Relaxed structures: C2/m Al2O3(100) on Fm-3m Ba2MgWO6(100)

2 cells of Al2O3(100) on 1 of Ba2MgWO6(100), with [010] along [011]; the film is strained by +1.8% and −1.6% in the plane and −0.1% along its normal. The learned potential PET-MAD placed the film on the substrate, for up to three pairs of terminations. DFT then relaxed up to 6 Å on each side of the interface, with the rest of the substrate held and the rest of the film rigid, and the same atoms of each slab alone.

The interface (32 Al, 10 Ba, 5 Mg, 78 O and 5 W atoms), relaxed in r2SCAN+rVV10:
130
Lattice="5.7104 0 0 0 5.7104 0 0 0 56" pbc="T T F"
O 5.702 5.709 7.37
Ba 2.865 0.004 7.553
Ba 0.002 2.854 7.553
O 2.856 2.852 7.582
Mg 0 0 9.414
O 1.496 1.495 9.507
O 4.215 1.493 9.509
W 2.856 2.856 9.512
O 1.496 4.214 9.506
O 4.217 4.213 9.506
O 2.856 2.855 11.445
Ba 2.857 0.002 11.54
Ba 0 2.856 11.54
O 0.001 5.708 11.633
W 0 0 13.555
O 1.365 1.365 13.555
O 4.346 1.365 13.555
Mg 2.855 2.855 13.555
O 1.365 4.346 13.555
O 4.346 4.346 13.555
O 0 0 15.485
Ba 2.855 0 15.574
Ba 0 2.855 15.574
O 2.855 2.855 15.662
Mg 0 0 17.593
O 1.49 1.49 17.593
O 4.22 1.49 17.593
W 2.855 2.855 17.593
O 1.49 4.22 17.593
O 4.22 4.22 17.593
O 2.855 2.855 19.523
Ba 2.855 0 19.612
Ba 0 2.855 19.612
O 0 0 19.7
W 0 0.009 21.63
O 1.362 1.37 21.611
O 4.348 1.37 21.611
Mg 2.855 2.86 21.599
O 1.363 4.354 21.655
O 4.347 4.354 21.655
O 5.71 0.058 23.563
Ba 2.855 0.063 23.686
O 2.854 2.754 23.7
Ba 5.71 2.847 23.695
O 1.512 4.245 25.525
O 4.197 4.245 25.526
W 2.854 2.98 25.551
Mg 5.71 5.695 25.629
O 1.502 1.552 25.799
O 4.206 1.552 25.799
O 5.709 0.124 27.64
O 2.854 2.89 27.622
O 5.709 2.702 27.746
O 2.854 0.289 27.783
Al 1.401 1.465 27.765
Al 4.306 1.465 27.765
Al 5.709 4.264 28.541
Al 2.854 4.448 28.582
O 1.42 4.321 29.55
O 4.287 4.321 29.55
O 1.426 1.526 29.653
O 4.28 1.526 29.653
Al 2.853 1.493 30.657
Al 5.708 1.497 30.657
Al 1.422 4.429 31.407
Al 4.283 4.429 31.407
O 2.853 5.628 31.456
O 5.708 5.636 31.467
O 2.853 3.054 31.57
O 5.708 3.058 31.57
O 1.426 4.257 33.329
O 4.281 4.257 33.329
O 1.427 1.679 33.456
O 4.282 1.679 33.456
Al 2.854 2.885 33.506
Al 5.71 2.885 33.506
Al 1.426 0.099 34.241
Al 4.281 0.099 34.241
O 2.853 0.041 35.243
O 5.708 0.041 35.243
O 2.854 3.007 35.362
O 5.71 3.007 35.362
Al 1.427 2.951 36.365
Al 4.282 2.951 36.365
Al 2.854 0.165 37.099
Al 5.709 0.165 37.099
O 1.426 1.37 37.15
O 4.282 1.37 37.15
O 1.427 4.505 37.275
O 4.282 4.505 37.275
O 2.853 5.708 39.025
O 5.709 5.708 39.025
O 2.854 3.13 39.152
O 5.709 3.13 39.152
Al 1.427 4.336 39.202
Al 4.282 4.336 39.202
Al 2.853 1.55 39.937
Al 5.709 1.55 39.937
O 1.426 1.492 40.939
O 4.281 1.492 40.939
O 1.427 4.458 41.058
O 4.282 4.458 41.058
Al 2.854 4.402 42.061
Al 5.71 4.402 42.061
Al 1.426 1.616 42.795
Al 4.281 1.616 42.795
O 2.854 2.821 42.846
O 5.709 2.821 42.846
O 2.854 0.246 42.971
O 5.71 0.246 42.971
O 1.425 1.449 44.717
O 4.281 1.449 44.717
O 1.426 4.608 44.816
O 4.281 4.608 44.816
Al 2.854 0.091 44.92
Al 5.709 0.091 44.92
Al 1.426 3.025 45.572
Al 4.281 3.025 45.572
O 2.854 2.985 46.56
O 5.709 2.985 46.56
O 0 0.185 46.798
O 2.855 0.185 46.798
Al 1.428 0.169 47.831
Al 4.283 0.169 47.831
Al 2.854 3.015 48.377
Al 5.71 3.015 48.377
O 1.426 1.781 48.643
O 4.281 1.781 48.643
O 1.427 4.257 48.617
O 4.282 4.257 48.617

The strained slab of C2/m Al2O3(100) alone (32 Al and 48 O atoms), relaxed in r2SCAN+rVV10:
80
Lattice="5.7104 0 0 0 5.7104 0 0 0 34.56" pbc="T T F"
O 2.853 0.248 6.815
O 5.708 0.248 6.815
O 2.853 2.727 6.791
O 5.708 2.727 6.791
Al 1.426 1.492 7.051
Al 4.281 1.492 7.051
Al 2.853 4.337 7.6
Al 5.708 4.337 7.6
O 1.425 4.32 8.631
O 4.281 4.32 8.631
O 1.426 1.519 8.867
O 4.281 1.519 8.867
Al 2.853 1.48 9.856
Al 5.708 1.48 9.856
Al 1.426 4.414 10.51
Al 4.281 4.414 10.51
O 2.853 5.606 10.604
O 5.708 5.606 10.603
O 2.853 3.057 10.707
O 5.709 3.057 10.707
O 1.426 4.258 12.458
O 4.281 4.258 12.458
O 1.427 1.68 12.585
O 4.282 1.68 12.585
Al 2.855 2.886 12.635
Al 5.71 2.886 12.635
Al 1.426 0.1 13.37
Al 4.281 0.1 13.37
O 2.853 0.042 14.372
O 5.709 0.042 14.372
O 2.854 3.009 14.491
O 5.71 3.009 14.491
Al 1.427 2.952 15.494
Al 4.282 2.952 15.494
Al 2.854 0.167 16.228
Al 5.709 0.167 16.228
O 1.427 1.371 16.279
O 4.282 1.371 16.279
O 1.427 4.507 16.404
O 4.282 4.507 16.404
O 2.854 5.709 18.154
O 5.709 5.709 18.154
O 2.854 3.131 18.282
O 5.71 3.131 18.282
Al 1.427 4.337 18.331
Al 4.282 4.337 18.331
Al 2.854 1.551 19.066
Al 5.709 1.551 19.066
O 1.426 1.493 20.068
O 4.281 1.493 20.068
O 1.427 4.46 20.187
O 4.282 4.46 20.187
Al 2.854 4.403 21.19
Al 5.71 4.403 21.19
Al 1.426 1.618 21.924
Al 4.281 1.618 21.924
O 2.854 2.822 21.975
O 5.709 2.822 21.975
O 2.854 0.247 22.1
O 5.71 0.247 22.1
O 1.426 1.45 23.846
O 4.281 1.45 23.846
O 1.426 4.609 23.946
O 4.282 4.609 23.946
Al 2.854 0.093 24.049
Al 5.709 0.093 24.049
Al 1.426 3.026 24.701
Al 4.282 3.026 24.701
O 2.854 2.987 25.689
O 5.709 2.987 25.689
O 0 0.186 25.927
O 2.855 0.186 25.927
Al 1.428 0.171 26.96
Al 4.283 0.171 26.96
Al 2.855 3.016 27.506
Al 5.71 3.016 27.506
O 1.427 4.258 27.747
O 4.282 4.258 27.747
O 1.426 1.783 27.772
O 4.281 1.783 27.772

The interface (32 Al, 10 Ba, 5 Mg, 78 O and 5 W atoms), relaxed in r2SCAN+rVV10:
130
Lattice="5.7104 0 0 0 5.7104 0 0 0 56" pbc="T T F"
O 1.333 1.329 7.193
O 4.382 1.331 7.2
Mg 2.857 2.856 7.212
O 1.334 4.377 7.199
O 4.381 4.378 7.198
W 0.002 5.709 7.374
Ba 2.858 0.002 9.154
Ba 0.002 2.855 9.156
O 0.004 5.709 9.204
O 2.855 2.853 9.296
O 1.493 1.492 11.238
O 4.216 1.49 11.238
W 2.855 2.855 11.231
O 1.493 4.217 11.238
O 4.219 4.215 11.236
Mg 5.71 5.71 11.286
O 2.855 2.855 13.167
O 0 0 13.345
Ba 2.855 0 13.256
Ba 0 2.855 13.256
W 0 0 15.275
O 1.365 1.365 15.275
O 4.346 1.365 15.275
Mg 2.855 2.855 15.275
O 1.365 4.346 15.275
O 4.346 4.346 15.275
O 0 0 17.205
Ba 2.855 0 17.294
Ba 0 2.855 17.294
O 2.855 2.855 17.383
Mg 0 0 19.313
O 1.49 1.49 19.313
O 4.22 1.49 19.313
W 2.855 2.855 19.313
O 1.49 4.22 19.313
O 4.22 4.22 19.313
O 2.855 2.856 21.239
Ba 2.854 0 21.333
Ba -0.001 2.856 21.314
O 5.709 5.71 21.422
W 5.709 0.001 23.367
O 1.371 1.372 23.366
O 4.336 1.372 23.366
Mg 2.854 2.854 23.424
O 1.371 4.339 23.37
O 4.337 4.339 23.37
O 5.709 0.005 25.233
Ba 5.709 2.856 25.246
Ba 2.854 0 25.411
O 2.851 2.847 25.706
Al 2.85 2.859 27.569
O 1.375 1.583 27.79
O 4.323 1.583 27.79
O 1.376 4.135 27.766
O 4.323 4.135 27.766
Al 5.704 2.863 28.214
Al 1.407 5.708 28.671
Al 4.291 5.708 28.672
O 2.849 5.693 29.657
O 5.705 5.689 29.694
O 2.849 2.89 29.81
O 5.704 2.894 29.949
Al 1.473 2.853 30.865
Al 4.224 2.853 30.865
Al 2.849 0.072 31.555
Al 5.704 0.081 31.572
O 1.428 1.27 31.632
O 4.269 1.269 31.632
O 1.429 4.428 31.742
O 4.268 4.428 31.742
O 2.849 5.627 33.499
O 5.704 5.627 33.499
O 2.849 3.049 33.626
O 5.705 3.049 33.626
Al 1.422 4.255 33.676
Al 4.277 4.255 33.676
Al 2.849 1.469 34.411
Al 5.704 1.469 34.411
O 1.421 1.411 35.413
O 4.276 1.411 35.413
O 1.422 4.377 35.532
O 4.277 4.377 35.532
Al 2.849 4.321 36.535
Al 5.705 4.321 36.535
Al 1.421 1.535 37.269
Al 4.276 1.535 37.269
O 2.849 2.74 37.319
O 5.704 2.74 37.319
O 2.849 0.165 37.445
O 5.705 0.165 37.445
O 1.421 1.367 39.195
O 4.276 1.367 39.195
O 1.422 4.5 39.322
O 4.277 4.5 39.322
Al 2.85 5.705 39.372
Al 5.705 5.705 39.372
Al 1.421 2.919 40.107
Al 4.276 2.919 40.107
O 2.849 2.861 41.109
O 5.704 2.861 41.109
O 2.849 0.118 41.227
O 5.705 0.118 41.227
Al 1.422 0.061 42.231
Al 4.277 0.061 42.231
Al 2.849 2.986 42.965
Al 5.704 2.986 42.965
O 1.421 4.191 43.016
O 4.277 4.191 43.016
O 1.422 1.615 43.141
O 4.277 1.615 43.141
O 2.848 2.818 44.887
O 5.704 2.818 44.887
O 2.849 0.267 44.986
O 5.704 0.267 44.986
Al 1.422 1.461 45.09
Al 4.277 1.461 45.09
Al 2.849 4.394 45.741
Al 5.704 4.394 45.741
O 1.421 4.355 46.729
O 4.277 4.355 46.729
O 1.422 1.555 46.968
O 4.278 1.555 46.968
Al 2.85 1.539 48
Al 5.705 1.539 48
Al 1.422 4.385 48.547
Al 4.277 4.385 48.547
O 2.849 3.151 48.812
O 5.704 3.151 48.812
O 2.85 5.627 48.787
O 5.705 5.627 48.787

The interface (32 Al, 10 Ba, 5 Mg, 78 O and 5 W atoms), relaxed in r2SCAN+rVV10:
130
Lattice="5.7104 0 0 0 5.7104 0 0 0 57.6" pbc="T T F"
O 2.858 2.857 7.283
Ba 5.708 2.857 7.417
W 2.856 2.855 9.108
O 1.432 1.504 9.173
O 4.282 1.503 9.174
O 1.432 4.206 9.175
O 4.281 4.206 9.174
Mg 0.001 0 9.402
O 2.857 2.855 11.097
Ba 2.855 0 11.171
Ba 0 2.856 11.259
O 0 5.708 11.362
W 0 0 13.277
O 1.365 1.365 13.277
O 4.346 1.365 13.277
Mg 2.855 2.855 13.277
O 1.365 4.346 13.277
O 4.346 4.346 13.277
O 0 0 15.207
Ba 2.855 0 15.296
Ba 0 2.855 15.296
O 2.855 2.855 15.385
Mg 0 0 17.315
O 1.49 1.49 17.315
O 4.22 1.49 17.315
W 2.855 2.855 17.315
O 1.49 4.22 17.315
O 4.22 4.22 17.315
O 2.855 2.855 19.245
Ba 2.855 0 19.334
Ba 0 2.855 19.334
O 0 0 19.423
W 0 0 21.353
O 1.365 1.365 21.353
O 4.346 1.365 21.353
Mg 2.855 2.855 21.353
O 1.365 4.346 21.353
O 4.346 4.346 21.353
O 0 0 23.274
Ba 0 2.856 23.367
Ba 2.855 0 23.465
O 2.856 2.855 23.533
Mg 0 0.001 25.241
O 1.454 1.506 25.43
O 4.257 1.507 25.431
O 1.454 4.205 25.429
O 4.257 4.205 25.431
W 2.855 2.856 25.477
Ba 0.001 2.856 27.227
O 2.852 2.857 27.385
O 1.563 1.397 29.334
O 4.167 1.396 29.31
Al 2.865 2.858 29.271
O 1.564 4.318 29.334
O 4.166 4.319 29.31
Al 2.868 0.003 29.567
Al 0.003 1.411 30.238
Al 0.003 4.306 30.238
O 5.693 2.858 31.209
O 5.69 0.003 31.25
O 2.892 2.86 31.287
O 2.894 0.004 31.372
Al 2.862 1.459 32.333
Al 2.861 4.26 32.334
Al 0.091 0.004 33.096
O 1.29 1.438 33.14
Al 0.083 2.86 33.08
O 1.29 4.281 33.141
O 4.423 1.439 33.248
O 4.423 4.281 33.248
O 5.624 0.003 35.009
O 5.624 2.858 35.009
O 3.046 0.004 35.136
O 3.046 2.859 35.136
Al 4.252 1.432 35.186
Al 4.252 4.287 35.186
Al 1.466 0.003 35.92
Al 1.466 2.858 35.92
O 1.408 1.431 36.923
O 1.408 4.286 36.923
O 4.375 1.432 37.041
O 4.375 4.287 37.041
Al 4.318 0.004 38.044
Al 4.318 2.859 38.044
O 2.737 0.004 38.829
Al 1.533 1.431 38.778
O 2.737 2.859 38.829
Al 1.533 4.286 38.778
O 0.162 0.004 38.955
O 0.162 2.859 38.955
O 1.365 1.431 40.705
O 1.365 4.286 40.705
O 4.497 1.431 40.832
O 4.497 4.287 40.832
Al 5.703 0.004 40.882
Al 5.703 2.859 40.882
Al 2.917 1.431 41.617
Al 2.917 4.286 41.617
O 2.859 0.003 42.619
O 2.859 2.858 42.619
O 0.115 0.004 42.737
O 0.115 2.859 42.737
Al 0.059 1.432 43.74
Al 0.059 4.287 43.74
Al 2.983 0.003 44.474
O 4.188 1.431 44.525
Al 2.983 2.858 44.474
O 4.188 4.287 44.525
O 1.613 1.432 44.651
O 1.613 4.287 44.651
O 2.816 0.003 46.396
O 2.816 2.858 46.396
O 0.265 0.003 46.496
O 0.265 2.859 46.496
Al 1.459 1.431 46.6
Al 1.459 4.287 46.6
Al 4.392 0.003 47.251
Al 4.392 2.859 47.251
O 4.353 1.431 48.239
O 4.353 4.286 48.239
O 1.552 1.432 48.477
O 1.552 4.287 48.477
Al 1.536 0.005 49.51
Al 1.536 2.86 49.51
Al 4.382 1.432 50.056
Al 4.382 4.287 50.056
O 3.148 0.003 50.322
O 5.624 0.004 50.297
O 3.148 2.858 50.322
O 5.624 2.86 50.297
